Computed properties of CsRb3Na2P2 (P3m1)

This crystal was built from Rb2NaP (P63/mmc; itself a constructed crystal) by replacing 25% of the Rb by Cs in an ordered pattern.

r2SCAN: meta-GGA DFT (our DFT code), gave the structure
G0W0@PBE: many-body GW (VASP), at the r2SCAN geometry
PBEsol: plane-wave DFT (our DFT code), relaxed for itself

Computing times, on virtual CPUs of a shared AMD EPYC server
Method | k-points | One run
r2SCAN (our DFT code) | 6×6×2 | 34 s on 1 CPU
r2SCAN (GPAW) | 6×6×2 | not given
PBEsol (our DFT code) | 6×6×2 | 19 s on 1 CPU
HSE06 (our DFT code) | 6×6×2 | 64 s on 2 CPUs
G0W0@PBE (VASP) | 3×3×1 | not given
evGW0@r2SCAN (VASP) | 3×3×1 | not given
One run is the wall time to compute the 8-atom cell from scratch, at fixed geometry with those k-points, plus any analysis of its bands, orbitals and charges, which differs between methods.

The G0W0@PBE gap is rough, as its basis and k-mesh aren't fully converged. The formation energy's elemental references include orthorhombic P.

The crystal is trigonal (P3m1). Its primitive cell in POSCAR format:
CsRb3Na2P2
1.0
-2.6474 -4.5854 0
5.2948 0 0
0 0 11.5905
Na P Cs Rb
2 2 1 3
Direct
0 0 0.2415
0 0 0.7631
0.3333 0.6667 0.2429
0.6667 0.3333 0.7622
0.3333 0.6667 0.5916
0.6667 0.3333 0.3985
0.6667 0.3333 0.0854
0.3333 0.6667 0.9149

At 0 K, r2SCAN finds no imaginary vibration at the zone centre. Its r2SCAN energy of mixing from Rb2NaP and Cs2NaP in the P63/mmc structure is +4 meV/atom.

Property | r2SCAN | G0W0@PBE | PBEsol
Band gap (eV) | 0.69 | 0.83 | 0.36
Formation energy (eV/atom) | −0.356 | n/a | −0.241
Volume per atom (Å³) | 35.18 | n/a | 34.02
Bulk modulus (GPa) | n/a | n/a | 14
Harmonic-mean electron mass (m_e) | 0.178 | n/a | 0.133
Shear modulus (GPa) | n/a | n/a | 8

In r2SCAN the gap is direct; the valence edge is mainly P p; the conduction edge is mainly Rb s and P s. The self-consistent evGW0@r2SCAN in the program VASP gives a band gap of 1.05 eV.